Relaxed crystal structures

NiSbAs (P213), relaxed in r2SCAN:
{"group": "P2_13", "cell": {"a": 6.011}, "sites": [["Ni", "4a", 0.9879, 0.9879, 0.9879], ["Sb", "4a", 0.6261, 0.6261, 0.6261], ["As", "4a", 0.3726, 0.3726, 0.3726]]}

Y2NiRu3 (R-3m), relaxed in r2SCAN:
{"group": "R-3m", "cell": {"a": 5.214, "c": 12.998}, "sites": [["Y", "6c", 0, 0, 0.377], ["Ni", "3a", 0, 0, 0], ["Ru", "9d", 0.5, 0, 0.5]]}

TaNiP (P-62m), relaxed in r2SCAN:
{"group": "P-62m", "cell": {"a": 6.005, "c": 3.702}, "sites": [["Ta", "3g", 0.5935, 0, 0.5], ["Ni", "3f", 0.258, 0, 0], ["P", "2c", "1/3", "2/3", 0], ["P", "1b", 0, 0, 0.5]]}
